Relaxed structures from a DFT study of Rh on W's site in free-standing monolayer 2H-WS2

They can include metastable forms and reference structures, such as a clean host or a free molecule. Learned potentials proposed many of the starting structures, and made any amorphous part.

A slab (RhS72W35, charge +1, net moment 2 μB), relaxed in HSE06:
108
Lattice="18.9535 0 0 -9.4768 16.4142 0 0 0 19" pbc="T T F"
S 6.316 1.823 7.946
S 9.467 1.828 7.938
S 12.612 1.831 7.929
S 15.763 1.848 7.919
S 1.573 4.55 7.94
S -1.584 4.576 7.925
S 4.735 4.551 7.944
S 7.891 4.563 7.939
S 11.045 4.568 7.934
S 14.2 4.576 7.931
S -3.161 7.297 7.936
S 0.001 7.292 7.939
S 3.158 7.288 7.939
S 6.317 7.296 7.936
S 9.473 7.303 7.935
S 12.629 7.304 7.935
S -4.729 10.026 7.939
S -1.573 10.025 7.939
S 1.58 10.025 7.936
S 4.737 10.028 7.934
S 7.903 10.042 7.933
S 11.057 10.041 7.936
S -6.279 12.75 7.947
S -3.138 12.756 7.942
S 0.004 12.761 7.938
S 3.149 12.761 7.931
S 6.302 12.765 7.92
S 9.487 12.803 7.944
S -4.698 15.487 7.949
S -1.57 15.499 7.943
S 1.568 15.502 7.934
S 4.693 15.496 7.907
S 7.814 15.498 7.887
S -0.032 1.789 7.984
S 3.15 1.805 7.965
S -7.819 15.469 7.972
W 6.34 0 9.508
W 9.479 0.003 9.499
W 12.62 0.004 9.489
W 15.729 0.017 9.455
W 1.558 2.743 9.508
W 4.738 2.73 9.508
W 7.893 2.74 9.501
W 11.044 2.744 9.493
W 14.19 2.749 9.485
W 17.324 2.769 9.49
W -0.003 5.468 9.497
W 3.156 5.464 9.5
W 6.315 5.475 9.498
W 9.47 5.479 9.495
W 12.624 5.481 9.493
W 15.787 5.476 9.494
W -1.579 8.202 9.497
W 1.581 8.203 9.497
W 4.739 8.206 9.495
W 7.895 8.216 9.493
W 11.051 8.217 9.495
W 14.214 8.205 9.496
W -6.309 10.931 9.501
W -3.148 10.934 9.501
W 0.006 10.937 9.498
W 3.159 10.94 9.493
W 6.318 10.948 9.488
W 9.48 10.962 9.492
W -7.84 13.673 9.508
W -4.703 13.664 9.51
W -1.567 13.673 9.503
W 1.579 13.678 9.495
W 4.728 13.681 9.481
W 7.864 13.701 9.473
W -6.262 16.375 9.527
Rh -9.202 16.384 9.585
S -0.025 1.807 11.029
S 12.62 1.83 11.049
S 15.763 1.827 11.034
S 7.9 10.045 11.048
S 3.16 12.766 11.049
S 6.309 12.777 11.041
S 9.466 12.8 11.039
S 4.724 15.502 11.046
S 7.916 15.547 10.959
S 3.154 1.821 11.065
S 6.323 1.828 11.066
S 9.474 1.83 11.058
S -1.589 4.571 11.063
S 1.573 4.562 11.063
S 4.738 4.56 11.06
S 7.895 4.567 11.057
S 11.048 4.568 11.053
S 14.201 4.568 11.05
S -3.162 7.294 11.056
S 0.001 7.292 11.056
S 3.161 7.293 11.055
S 6.319 7.301 11.055
S 9.472 7.304 11.053
S 12.628 7.301 11.054
S -4.73 10.02 11.059
S -1.571 10.022 11.059
S 1.585 10.027 11.056
S 4.742 10.034 11.05
S 11.05 10.039 11.056
S -6.281 12.739 11.068
S -3.132 12.75 11.068
S 0.011 12.76 11.059
S -7.778 15.439 11.113
S -4.68 15.482 11.081
S -1.56 15.499 11.064
S 1.579 15.503 11.055

A slab (RhS72W35, charge +1), relaxed in HSE06:
108
Lattice="18.9535 0 0 -9.4768 16.4142 0 0 0 19" pbc="T T F"
S 9.465 1.829 7.944
S 12.611 1.834 7.934
S 15.763 1.849 7.928
S -1.585 4.578 7.937
S 7.89 4.564 7.947
S 11.044 4.57 7.942
S 14.2 4.578 7.94
S -3.161 7.297 7.946
S 3.157 7.286 7.949
S 6.316 7.296 7.944
S 9.472 7.304 7.943
S 12.629 7.305 7.944
S -4.728 10.025 7.948
S -1.573 10.023 7.948
S 1.58 10.023 7.944
S 4.737 10.027 7.941
S 7.903 10.041 7.94
S 11.058 10.041 7.943
S -3.138 12.755 7.95
S 0.003 12.76 7.945
S 3.148 12.759 7.935
S 6.298 12.76 7.922
S 9.49 12.802 7.947
S -1.57 15.499 7.949
S 1.568 15.502 7.938
S 4.696 15.497 7.91
S 7.808 15.483 7.875
S -0.041 1.771 8.016
S 3.147 1.805 7.978
S 6.314 1.824 7.954
S 1.571 4.545 7.953
S 4.734 4.55 7.954
S 0.001 7.29 7.95
S -6.276 12.749 7.954
S -7.815 15.467 7.978
S -4.697 15.487 7.958
W 6.341 0 9.516
W 9.479 0.003 9.504
W 12.62 0.004 9.492
W 15.724 0.02 9.465
W 1.558 2.741 9.525
W 4.738 2.73 9.518
W 7.893 2.74 9.508
W 11.042 2.744 9.499
W 14.188 2.75 9.493
W 17.32 2.773 9.5
W -0.004 5.466 9.51
W 3.155 5.463 9.51
W 6.314 5.475 9.507
W 9.47 5.48 9.503
W 12.623 5.482 9.501
W 15.786 5.476 9.505
W -1.579 8.202 9.508
W 1.581 8.202 9.507
W 4.739 8.206 9.503
W 7.895 8.217 9.501
W 11.051 8.218 9.503
W 14.214 8.205 9.506
W -6.308 10.93 9.509
W -3.147 10.934 9.51
W 0.006 10.937 9.506
W 3.159 10.94 9.499
W 6.318 10.948 9.495
W 9.48 10.963 9.498
W -7.837 13.674 9.515
W -4.701 13.663 9.518
W -1.566 13.673 9.51
W 1.579 13.678 9.499
W 4.728 13.681 9.484
W 7.862 13.702 9.466
W -6.26 16.374 9.538
Rh -9.192 16.388 9.598
S 7.923 15.561 10.943
S -0.025 1.807 11.047
S 15.758 1.827 11.044
S 6.312 12.782 11.043
S 9.463 12.806 11.04
S 3.157 1.82 11.078
S 6.324 1.827 11.074
S 9.474 1.829 11.064
S 12.618 1.829 11.055
S -1.59 4.57 11.077
S 1.574 4.562 11.076
S 4.738 4.56 11.07
S 7.895 4.567 11.065
S 11.046 4.568 11.061
S 14.198 4.569 11.06
S -3.163 7.295 11.066
S 0.001 7.293 11.067
S 3.161 7.293 11.065
S 6.319 7.302 11.063
S 9.471 7.305 11.061
S 12.627 7.302 11.063
S -4.73 10.021 11.068
S -1.57 10.023 11.068
S 1.586 10.027 11.064
S 4.742 10.035 11.057
S 7.9 10.047 11.055
S 11.049 10.041 11.063
S -6.279 12.738 11.075
S -3.131 12.75 11.076
S 0.013 12.761 11.065
S 3.161 12.767 11.054
S -7.77 15.435 11.125
S -4.676 15.481 11.089
S -1.558 15.498 11.07
S 1.58 15.503 11.059
S 4.72 15.501 11.05

A slab (RhS72W35, net moment 1 μB), relaxed in HSE06:
108
Lattice="18.9535 0 0 -9.4768 16.4142 0 0 0 19" pbc="T T F"
S 7.695 15.344 7.741
S 7.893 10.001 7.946
S 3.12 12.744 7.945
S 6.253 12.688 7.898
S 9.503 12.739 7.924
S 4.674 15.475 7.913
S 6.305 1.828 8.009
S 9.475 1.822 7.978
S 12.651 1.823 7.956
S 15.867 1.82 7.956
S -1.552 4.593 8.008
S 1.597 4.597 8.025
S 4.738 4.554 8.012
S 7.898 4.551 7.985
S 11.066 4.551 7.968
S 14.238 4.553 7.965
S -3.151 7.304 7.978
S 0.004 7.312 7.994
S 3.159 7.3 7.994
S 6.316 7.279 7.978
S 9.483 7.279 7.965
S 12.647 7.284 7.966
S -4.735 10.033 7.973
S -1.586 10.038 7.981
S 1.565 10.028 7.977
S 4.718 10.005 7.96
S 11.07 10.014 7.957
S -6.303 12.771 7.978
S -3.169 12.776 7.989
S -0.02 12.767 7.975
S -4.763 15.517 8.013
S -1.596 15.507 7.989
S 1.557 15.498 7.962
S 3.138 1.832 8.066
S 0.041 1.886 8.09
S -7.988 15.524 8.114
W 7.854 13.62 9.393
W 6.322 16.339 9.406
W 9.476 -0.001 9.535
W 7.907 2.733 9.549
W 11.072 2.728 9.523
W 14.249 2.717 9.509
W -3.159 5.484 9.539
W 9.489 5.463 9.53
W 12.651 5.459 9.524
W -4.738 8.207 9.53
W -1.581 8.222 9.545
W 4.742 8.209 9.539
W 7.902 8.195 9.522
W 11.063 8.195 9.52
W -3.164 10.946 9.54
W -0.007 10.949 9.538
W 3.15 10.939 9.523
W 6.303 10.915 9.502
W 9.472 10.923 9.497
W 12.636 10.937 9.529
W 11.062 13.627 9.541
W -1.585 13.681 9.544
W 1.569 13.674 9.522
W 4.715 13.654 9.474
W 3.151 16.406 9.505
W 6.316 0.003 9.562
W 4.746 2.745 9.586
W -1.529 2.781 9.573
W 1.588 2.83 9.635
W 0.014 5.516 9.574
W 3.178 5.502 9.573
W 6.328 5.47 9.551
W 1.58 8.223 9.551
W -4.741 13.682 9.556
W -6.313 16.395 9.61
Rh 0.285 0.332 9.785
S 7.973 15.502 10.87
S 15.83 1.743 11.035
S 6.313 12.763 11.023
S 9.425 12.758 11.03
S 4.759 15.483 11.021
S 6.34 1.826 11.123
S 9.499 1.821 11.094
S 12.665 1.811 11.068
S 11.074 4.549 11.083
S 14.226 4.533 11.081
S -1.592 4.611 11.117
S 4.761 4.579 11.13
S 7.918 4.56 11.101
S -3.167 7.307 11.097
S -0.003 7.339 11.121
S 3.172 7.333 11.116
S 6.332 7.303 11.096
S 9.486 7.29 11.082
S 12.638 7.283 11.082
S -4.745 10.026 11.092
S -1.586 10.044 11.101
S 4.738 10.038 11.084
S 7.896 10.025 11.066
S 11.045 10.022 11.073
S 1.579 10.051 11.099
S -6.317 12.743 11.11
S -3.159 12.764 11.105
S 0.001 12.772 11.095
S 3.161 12.769 11.07
S -4.715 15.491 11.136
S -1.569 15.502 11.105
S 1.589 15.498 11.081
S 3.181 1.838 11.16
S 1.605 4.661 11.162
S -7.861 15.456 11.166
S 0.013 2.042 11.259

A slab (RhS72W35, net moment 3 μB), relaxed in HSE06:
108
Lattice="18.9535 0 0 -9.4768 16.4142 0 0 0 19" pbc="T T F"
S 3.169 1.83 7.947
S 6.328 1.827 7.941
S 9.477 1.827 7.941
S 12.626 1.827 7.941
S 15.785 1.83 7.947
S -1.579 4.567 7.936
S 1.579 4.566 7.936
S 4.743 4.565 7.942
S 7.9 4.565 7.942
S 11.054 4.565 7.942
S 14.21 4.565 7.942
S -3.159 7.295 7.941
S 0 7.295 7.942
S 3.159 7.294 7.941
S 6.32 7.3 7.941
S 9.477 7.302 7.942
S 12.634 7.3 7.941
S -4.733 10.026 7.941
S -1.576 10.026 7.94
S 1.577 10.026 7.94
S 4.733 10.026 7.941
S 7.899 10.038 7.942
S 11.055 10.039 7.942
S -6.292 12.754 7.937
S -3.145 12.758 7.94
S 0 12.761 7.94
S 3.145 12.758 7.94
S 6.292 12.754 7.937
S -4.698 15.489 7.931
S -1.569 15.499 7.939
S 1.569 15.499 7.94
S 4.698 15.489 7.931
S 0 1.814 7.968
S 9.477 12.79 7.955
S -7.83 15.495 7.951
S 7.83 15.495 7.952
W 3.235 0.003 9.5
W 9.477 0.001 9.5
W 15.719 0.003 9.5
W 4.75 2.742 9.5
W 7.901 2.74 9.5
W 11.052 2.74 9.5
W 14.204 2.742 9.5
W 1.598 2.757 9.5
W 17.356 2.757 9.5
W -3.159 5.474 9.5
W 0 5.472 9.5
W 3.159 5.474 9.5
W 6.321 5.478 9.5
W 9.477 5.477 9.5
W 12.633 5.478 9.5
W -4.737 8.206 9.5
W -1.579 8.205 9.5
W 1.579 8.205 9.5
W 4.738 8.206 9.5
W 7.898 8.214 9.5
W 11.056 8.214 9.5
W -6.311 10.938 9.5
W -3.152 10.937 9.5
W 0 10.938 9.5
W 3.152 10.937 9.5
W 6.311 10.938 9.5
W 9.477 10.953 9.5
W -7.844 13.681 9.5
W -4.717 13.669 9.5
W -1.572 13.675 9.5
W 1.572 13.675 9.5
W 4.717 13.669 9.5
W 7.844 13.68 9.5
Rh 9.477 16.083 9.5
W -3.14 16.412 9.5
W 3.14 16.412 9.5
S 0 1.814 11.031
S 9.477 12.79 11.045
S -7.83 15.495 11.048
S 7.83 15.495 11.049
S 3.169 1.83 11.053
S 6.328 1.827 11.059
S 9.477 1.827 11.059
S 12.626 1.827 11.059
S 15.785 1.83 11.053
S -1.579 4.566 11.063
S 1.579 4.566 11.063
S 4.743 4.565 11.058
S 7.899 4.565 11.058
S 11.054 4.565 11.058
S 14.211 4.565 11.058
S -3.159 7.294 11.059
S 0 7.295 11.058
S 3.159 7.294 11.059
S 6.32 7.3 11.059
S 9.477 7.302 11.058
S 12.634 7.3 11.059
S -4.733 10.026 11.059
S -1.577 10.026 11.06
S 1.577 10.026 11.06
S 4.733 10.026 11.059
S 7.899 10.038 11.058
S 11.055 10.039 11.058
S -6.292 12.755 11.063
S -3.145 12.758 11.06
S 0 12.761 11.06
S 3.145 12.758 11.06
S 6.292 12.754 11.063
S -4.698 15.489 11.069
S -1.569 15.499 11.061
S 1.569 15.499 11.061
S 4.698 15.489 11.069

A slab (RhS72W35, net moment 1 μB), relaxed in HSE06:
108
Lattice="18.9535 0 0 -9.4768 16.4142 0 0 0 19" pbc="T T F"
S 3.168 1.83 7.949
S 6.325 1.828 7.943
S 9.476 1.828 7.941
S 12.627 1.829 7.94
S 15.786 1.829 7.948
S -1.58 4.577 7.934
S 1.579 4.569 7.938
S 4.742 4.567 7.944
S 7.898 4.565 7.943
S 11.054 4.565 7.942
S 14.211 4.569 7.941
S -3.158 7.298 7.941
S 0.001 7.298 7.943
S 3.159 7.296 7.943
S 6.319 7.299 7.943
S 9.476 7.301 7.943
S 12.634 7.3 7.941
S -4.731 10.026 7.941
S -1.576 10.028 7.94
S 1.577 10.027 7.941
S 4.733 10.026 7.942
S 7.899 10.037 7.943
S 11.055 10.037 7.943
S -6.289 12.75 7.936
S -3.144 12.759 7.94
S 0 12.763 7.94
S 3.146 12.758 7.939
S 6.294 12.753 7.936
S -7.828 15.485 7.949
S -4.702 15.49 7.933
S -1.571 15.501 7.94
S 1.57 15.501 7.939
S 4.7 15.489 7.931
S 7.825 15.488 7.943
S -0.003 1.797 7.992
S 9.479 12.785 7.955
W 3.232 0.005 9.502
W 6.334 -0.001 9.501
W 9.477 0.003 9.5
W 12.619 0 9.498
W 15.719 0.002 9.499
W 4.747 2.743 9.503
W 7.901 2.74 9.501
W 11.052 2.74 9.499
W 14.205 2.745 9.499
W -1.597 2.772 9.5
W 1.596 2.759 9.502
W -3.16 5.479 9.5
W 0 5.477 9.502
W 3.159 5.476 9.503
W 6.32 5.477 9.502
W 9.476 5.477 9.501
W 12.633 5.478 9.5
W -4.737 8.207 9.5
W -1.579 8.208 9.5
W 1.58 8.208 9.501
W 4.737 8.206 9.502
W 7.897 8.213 9.501
W 11.056 8.213 9.5
W -6.309 10.936 9.5
W -3.151 10.938 9.5
W 0.001 10.94 9.5
W 3.153 10.938 9.5
W 6.311 10.937 9.5
W 9.477 10.951 9.501
W -7.84 13.673 9.501
W -4.717 13.668 9.501
W -1.572 13.677 9.5
W 1.573 13.677 9.499
W 4.719 13.669 9.499
W 7.845 13.678 9.5
Rh 9.479 16.055 9.501
S -0.005 1.797 11.01
S 9.478 12.785 11.046
S 3.168 1.829 11.056
S 6.326 1.828 11.06
S 9.477 1.828 11.059
S 12.628 1.829 11.057
S 15.785 1.829 11.051
S -1.581 4.576 11.068
S 1.578 4.569 11.066
S 4.742 4.567 11.061
S 7.899 4.565 11.06
S 11.055 4.565 11.058
S 14.211 4.568 11.058
S -3.159 7.298 11.059
S 0 7.299 11.06
S 3.158 7.297 11.061
S 6.32 7.3 11.06
S 9.477 7.301 11.059
S 12.634 7.3 11.059
S -4.731 10.026 11.059
S -1.576 10.028 11.06
S 1.577 10.029 11.06
S 4.733 10.027 11.06
S 7.899 10.037 11.059
S 11.056 10.037 11.058
S -6.289 12.75 11.065
S -3.144 12.759 11.06
S 0.001 12.763 11.06
S 3.146 12.76 11.06
S 6.294 12.754 11.063
S -7.829 15.484 11.053
S -4.701 15.489 11.069
S -1.57 15.501 11.061
S 1.571 15.501 11.059
S 4.7 15.489 11.067
S 7.823 15.489 11.056

A slab (RhS72W35, charge -1), relaxed in r2SCAN+rVV10:
108
Lattice="19.0199 0 0 -9.5099 16.4717 0 0 0 19" pbc="T T F"
S 7.773 15.404 7.733
S 9.511 1.825 7.947
S 12.705 1.825 7.926
S 15.941 1.823 7.933
S 11.11 4.561 7.938
S 14.295 4.564 7.935
S -3.161 7.335 7.945
S 6.337 7.3 7.949
S 9.519 7.297 7.935
S 12.696 7.304 7.935
S 4.737 10.044 7.928
S 7.916 10.023 7.916
S 11.113 10.036 7.927
S -4.754 10.071 7.94
S -1.592 10.08 7.948
S 1.572 10.07 7.946
S 6.296 12.736 7.868
S 9.536 12.741 7.884
S -6.341 12.818 7.94
S -0.019 12.815 7.942
S 3.14 12.792 7.914
S 4.706 15.528 7.881
S 1.569 15.551 7.932
S 3.142 1.841 8.041
S 6.323 1.833 7.979
S 0.049 1.943 8.041
S -1.555 4.621 7.979
S 1.607 4.633 7.996
S 4.753 4.57 7.983
S 7.926 4.562 7.956
S 0.006 7.349 7.963
S 3.172 7.334 7.963
S -3.188 12.824 7.958
S -4.793 15.571 7.98
S -1.604 15.562 7.957
S -8.064 15.582 8.106
W 7.924 13.641 9.377
W 4.744 13.701 9.447
W 6.371 16.381 9.377
W 6.332 0 9.534
W 7.935 2.738 9.522
W 11.116 2.732 9.497
W 14.307 2.722 9.483
W -3.169 5.51 9.512
W 3.193 5.532 9.549
W 6.349 5.486 9.526
W 9.525 5.476 9.504
W 12.701 5.473 9.497
W -4.753 8.238 9.502
W 4.76 8.242 9.513
W 7.931 8.214 9.496
W 11.106 8.213 9.494
W -1.586 8.259 9.518
W 1.587 8.261 9.525
W 9.504 10.94 9.472
W -6.339 10.98 9.501
W -3.178 10.987 9.511
W -0.007 10.993 9.51
W 3.165 10.98 9.496
W 6.325 10.955 9.475
W 11.06 13.633 9.511
W -4.771 13.731 9.528
W -1.593 13.73 9.515
W 1.579 13.722 9.494
W 0.001 16.467 9.508
W 3.172 16.459 9.479
W -1.529 2.807 9.552
W 4.76 2.755 9.561
W 1.589 2.868 9.615
W 0.017 5.551 9.55
W -6.349 16.441 9.581
Rh 0.347 0.413 9.748
S 8.059 15.566 10.816
S 15.902 1.746 11.011
S 12.718 1.812 11.046
S 7.918 10.046 11.045
S 11.09 10.045 11.05
S 3.179 12.816 11.045
S 6.349 12.807 11.002
S 9.46 12.76 11.026
S 4.793 15.535 10.997
S 3.187 1.844 11.137
S 6.359 1.828 11.099
S 9.535 1.823 11.07
S 14.282 4.545 11.058
S -1.597 4.643 11.096
S 4.777 4.595 11.11
S 7.947 4.571 11.079
S 11.117 4.559 11.06
S 1.615 4.7 11.146
S -3.177 7.339 11.074
S 6.353 7.324 11.074
S 9.522 7.307 11.06
S 12.688 7.304 11.059
S -0.003 7.378 11.1
S 3.186 7.369 11.096
S -4.764 10.065 11.068
S -1.592 10.087 11.078
S 1.586 10.094 11.076
S 4.757 10.078 11.063
S -6.355 12.791 11.09
S -3.178 12.812 11.079
S 0.001 12.821 11.071
S -7.915 15.507 11.137
S -4.743 15.545 11.112
S -1.578 15.555 11.081
S 1.6 15.551 11.056
S 0.013 2.098 11.267

A slab (RhS72W35, charge -1, net moment 2 μB), relaxed in r2SCAN+rVV10:
108
Lattice="19.0199 0 0 -9.5099 16.4717 0 0 0 19" pbc="T T F"
S 7.747 15.454 7.768
S 15.87 1.855 7.948
S 3.138 12.792 7.946
S 6.293 12.762 7.91
S 9.542 12.816 7.948
S 4.688 15.54 7.91
S 6.323 1.828 8.013
S 9.497 1.83 7.979
S 12.67 1.834 7.954
S -1.571 4.611 7.988
S 1.587 4.58 8.022
S 4.745 4.56 8.013
S 7.916 4.57 7.987
S 11.091 4.576 7.969
S 14.269 4.586 7.966
S -3.165 7.33 7.977
S 0.003 7.326 7.994
S 3.166 7.315 7.992
S 6.334 7.309 7.979
S 9.509 7.316 7.969
S 12.682 7.321 7.969
S 4.74 10.048 7.962
S -4.744 10.065 7.977
S -1.584 10.066 7.981
S 1.575 10.058 7.976
S 7.924 10.055 7.955
S 11.106 10.064 7.966
S -6.302 12.805 7.989
S -3.163 12.811 7.994
S -0.011 12.806 7.976
S -4.749 15.554 8.022
S -1.591 15.555 7.992
S 1.562 15.552 7.962
S -0.019 1.827 8.115
S 3.144 1.814 8.075
S -7.936 15.542 8.116
W 7.889 13.712 9.416
W 6.309 16.447 9.414
W 11.094 2.744 9.529
W 14.263 2.742 9.513
W -3.172 5.507 9.542
W 9.51 5.49 9.536
W 12.68 5.491 9.529
W -4.754 8.236 9.536
W -1.586 8.244 9.548
W 4.754 8.237 9.542
W 7.924 8.235 9.529
W 11.095 8.235 9.529
W -6.327 10.97 9.542
W -3.163 10.975 9.548
W 0 10.981 9.543
W 3.163 10.977 9.527
W 6.327 10.97 9.51
W 9.507 10.981 9.513
W 1.579 13.721 9.527
W 4.734 13.714 9.481
W 0.001 16.469 9.542
W 3.154 16.465 9.51
W 4.755 2.745 9.593
W 7.925 2.744 9.555
W -1.618 2.816 9.571
W 1.565 2.809 9.633
W 0.003 5.516 9.573
W 3.175 5.506 9.573
W 6.339 5.491 9.555
W 1.585 8.245 9.552
W -7.88 13.662 9.571
W -4.731 13.715 9.574
W -1.577 13.721 9.553
W -6.294 16.421 9.634
W -3.154 16.467 9.574
Rh 0.44 0.253 9.796
S 8.002 15.601 10.886
S 6.34 12.828 11.034
S 4.77 15.548 11.034
S 6.358 1.831 11.135
S 9.523 1.83 11.104
S 12.685 1.823 11.079
S 15.838 1.778 11.051
S -1.607 4.628 11.137
S 4.765 4.59 11.135
S 7.934 4.58 11.11
S 11.099 4.573 11.092
S 14.26 4.565 11.088
S -3.178 7.33 11.106
S -0.003 7.349 11.123
S 3.177 7.346 11.12
S 6.346 7.331 11.104
S 9.511 7.324 11.093
S 12.676 7.318 11.093
S -4.75 10.053 11.106
S -1.58 10.068 11.111
S 1.59 10.078 11.106
S 4.756 10.077 11.091
S 7.921 10.073 11.079
S 11.084 10.066 11.089
S -6.305 12.765 11.138
S -3.146 12.794 11.123
S 0.013 12.809 11.106
S 3.176 12.814 11.078
S 9.459 12.826 11.052
S -1.559 15.55 11.12
S 1.595 15.551 11.091
S 3.182 1.837 11.17
S -0.027 1.986 11.231
S 1.594 4.644 11.163
S -7.802 15.454 11.232
S -4.69 15.529 11.164

A slab (RhS72W35, charge -1, net moment 4 μB), relaxed in r2SCAN+rVV10:
108
Lattice="19.0199 0 0 -9.5099 16.4717 0 0 0 19" pbc="T T F"
S 3.159 1.827 7.949
S 6.339 1.829 7.938
S 9.51 1.829 7.938
S 12.68 1.829 7.938
S 15.861 1.827 7.949
S -1.585 4.607 7.928
S 1.584 4.606 7.928
S 4.753 4.576 7.938
S 7.924 4.573 7.939
S 11.096 4.573 7.939
S 14.267 4.576 7.939
S -3.17 7.328 7.936
S 0 7.336 7.936
S 3.169 7.328 7.936
S 6.338 7.318 7.938
S 9.51 7.317 7.938
S 12.681 7.318 7.938
S -4.75 10.062 7.936
S -1.583 10.068 7.935
S 1.582 10.068 7.935
S 4.75 10.062 7.936
S 7.922 10.06 7.939
S 11.097 10.06 7.939
S -6.321 12.796 7.931
S -3.159 12.804 7.936
S 0 12.809 7.935
S 3.159 12.804 7.936
S 6.32 12.796 7.931
S 9.51 12.799 7.942
S -7.879 15.537 7.944
S -4.73 15.541 7.928
S 4.73 15.541 7.928
S 7.879 15.537 7.944
S -1.58 15.553 7.937
S 1.58 15.553 7.937
S 0 1.873 7.956
W 9.51 -0.001 9.5
W 4.753 2.745 9.5
W 7.925 2.742 9.5
W 11.094 2.742 9.5
W 14.267 2.745 9.5
W -1.594 2.799 9.5
W 1.593 2.799 9.5
W -3.169 5.504 9.5
W 0 5.512 9.5
W 3.168 5.504 9.5
W 6.338 5.489 9.5
W 9.51 5.487 9.5
W 12.681 5.489 9.5
W -4.754 8.236 9.5
W -1.585 8.244 9.5
W 1.585 8.244 9.5
W 4.753 8.236 9.5
W 7.923 8.231 9.5
W 11.096 8.231 9.5
W -6.331 10.975 9.5
W -3.165 10.977 9.5
W 0 10.982 9.5
W 3.165 10.977 9.5
W 6.33 10.975 9.5
W 9.51 10.973 9.5
W -7.898 13.681 9.5
W -4.739 13.716 9.5
W -1.58 13.723 9.5
W 1.579 13.722 9.5
W 4.739 13.716 9.5
W 7.898 13.681 9.5
Rh 9.51 16.218 9.5
W -6.286 16.457 9.5
W -3.163 16.466 9.5
W 3.162 16.466 9.5
W 6.286 16.457 9.5
S 0 1.874 11.046
S 3.159 1.827 11.052
S 6.339 1.829 11.062
S 9.51 1.829 11.063
S 12.68 1.829 11.062
S 15.861 1.827 11.052
S -1.585 4.607 11.072
S 1.584 4.607 11.072
S 4.753 4.576 11.062
S 7.924 4.573 11.061
S 11.096 4.573 11.061
S 14.267 4.576 11.062
S -3.17 7.328 11.064
S 0 7.336 11.065
S 3.17 7.328 11.064
S 6.338 7.318 11.062
S 9.51 7.317 11.062
S 12.681 7.318 11.062
S -4.75 10.062 11.064
S -1.583 10.068 11.065
S 1.582 10.068 11.065
S 4.75 10.062 11.064
S 7.922 10.06 11.061
S 11.097 10.06 11.061
S -6.321 12.796 11.069
S -3.159 12.804 11.064
S 0 12.809 11.065
S 3.159 12.804 11.064
S 6.321 12.796 11.069
S 9.51 12.799 11.058
S -7.879 15.537 11.056
S -4.73 15.541 11.072
S 4.73 15.541 11.072
S 7.879 15.537 11.056
S -1.58 15.553 11.063
S 1.58 15.553 11.063

A slab (RhS72W35, charge -1), relaxed in HSE06:
108
Lattice="18.9535 0 0 -9.4768 16.4142 0 0 0 19" pbc="T T F"
S 7.742 15.339 7.736
S 12.664 1.818 7.935
S 15.89 1.816 7.943
S 11.071 4.543 7.946
S 14.247 4.547 7.944
S 9.485 7.267 7.942
S 12.652 7.276 7.943
S -4.738 10.037 7.947
S 4.72 10.008 7.934
S 7.887 9.983 7.923
S 11.076 9.996 7.934
S 3.13 12.749 7.921
S 6.275 12.688 7.874
S 9.503 12.685 7.888
S -6.326 12.774 7.948
S -0.02 12.774 7.949
S 1.565 15.499 7.939
S 4.696 15.474 7.89
S 3.127 1.836 8.049
S 6.299 1.827 7.987
S 9.478 1.818 7.955
S 7.898 4.544 7.964
S -1.55 4.61 7.989
S 1.601 4.624 8.004
S 4.735 4.554 7.991
S -3.15 7.312 7.954
S 0.005 7.327 7.97
S 3.16 7.311 7.97
S 6.313 7.272 7.956
S -1.588 10.048 7.956
S 1.566 10.038 7.952
S -3.181 12.782 7.965
S -4.784 15.519 7.987
S -1.602 15.509 7.965
S 0.051 1.947 8.055
S -8.063 15.539 8.123
W 7.903 13.579 9.379
W 4.729 13.654 9.449
W 6.354 16.32 9.383
W 6.305 0.001 9.536
W 7.906 2.727 9.525
W 11.078 2.721 9.501
W 14.261 2.712 9.488
W -3.158 5.495 9.516
W 6.326 5.465 9.529
W 9.491 5.454 9.507
W 12.657 5.452 9.501
W -4.737 8.211 9.505
W -1.582 8.234 9.521
W 1.581 8.236 9.528
W 4.743 8.213 9.515
W 7.902 8.181 9.498
W 11.067 8.181 9.496
W -6.318 10.94 9.503
W 3.154 10.943 9.498
W 6.302 10.914 9.477
W 9.471 10.894 9.474
W -3.17 10.951 9.514
W -0.008 10.958 9.513
W 11.009 13.585 9.513
W -4.76 13.686 9.53
W -1.59 13.684 9.517
W 1.573 13.675 9.496
W 0 16.411 9.51
W 3.164 16.402 9.482
W 4.741 2.745 9.564
W -1.518 2.803 9.558
W 1.586 2.865 9.619
W 0.016 5.538 9.554
W 3.182 5.517 9.553
W -6.337 16.386 9.582
Rh 0.312 0.423 9.753
S 8.035 15.501 10.814
S 15.85 1.735 11.011
S 12.676 1.805 11.044
S 7.89 10.007 11.042
S 11.053 10.005 11.047
S 9.424 12.704 11.025
S 3.17 12.773 11.042
S 6.329 12.759 11
S 4.78 15.48 10.996
S 3.173 1.835 11.134
S 6.335 1.821 11.098
S 9.502 1.816 11.069
S 11.079 4.542 11.059
S 14.234 4.529 11.058
S -1.592 4.635 11.096
S 4.759 4.579 11.108
S 7.919 4.553 11.077
S 1.61 4.692 11.145
S -3.167 7.318 11.073
S 3.174 7.346 11.094
S 6.33 7.297 11.072
S 9.488 7.279 11.058
S 12.644 7.277 11.058
S -0.004 7.358 11.099
S -4.749 10.032 11.066
S 4.74 10.043 11.061
S -1.588 10.055 11.075
S 1.58 10.062 11.074
S -6.34 12.747 11.086
S -3.171 12.77 11.076
S 0 12.779 11.069
S -7.911 15.46 11.122
S -4.736 15.491 11.109
S -1.576 15.502 11.078
S 1.595 15.498 11.054
S 0.015 2.106 11.264
